Relaxed surfaces of Zr4N3 (C2/m)

Miller indices refer to the conventional cell with roughly a = 10.8 Å, b = 3.3 Å, c = 5.6 Å, beta = 100.7°. A slab's termination, or an adsorbate's site, needn't be the most stable one. Unless it was free, the lattice is the bulk crystal's, which may come from another functional.

A (101) slab (15 N and 20 Zr atoms), relaxed in r2SCAN:
35
Lattice="3.2615 0 0 0 13.0593 0 0 0 24.1806" pbc="T T F"
N 1.631 11.409 7.43
N 1.631 4.908 7.524
N 1.631 8.144 7.475
Zr 0 3.402 7.613
Zr 0 12.872 7.595
Zr 0 6.605 7.659
Zr 0 9.768 7.659
N 0 0.039 9.786
Zr 1.631 1.662 9.843
N 0 3.29 9.772
Zr 1.631 4.913 9.837
N 0 6.539 9.808
Zr 1.631 11.514 9.817
Zr 1.631 8.098 9.861
Zr 0 0.008 12.012
N 1.631 1.613 12.071
Zr 0 3.205 12.075
Zr 0 6.645 12.106
N 1.631 8.237 12.11
N 1.631 11.455 12.09
Zr 0 9.842 12.168
Zr 1.631 1.752 14.319
Zr 1.631 4.937 14.344
Zr 1.631 8.188 14.338
N 0 3.311 14.372
N 0 6.56 14.409
N 0 9.811 14.395
Zr 1.631 11.395 14.364
Zr 0 0.082 16.522
Zr 0 3.245 16.522
Zr 0 6.448 16.568
Zr 0 10.037 16.586
N 1.631 1.706 16.705
N 1.631 4.942 16.656
N 1.631 11.5 16.75
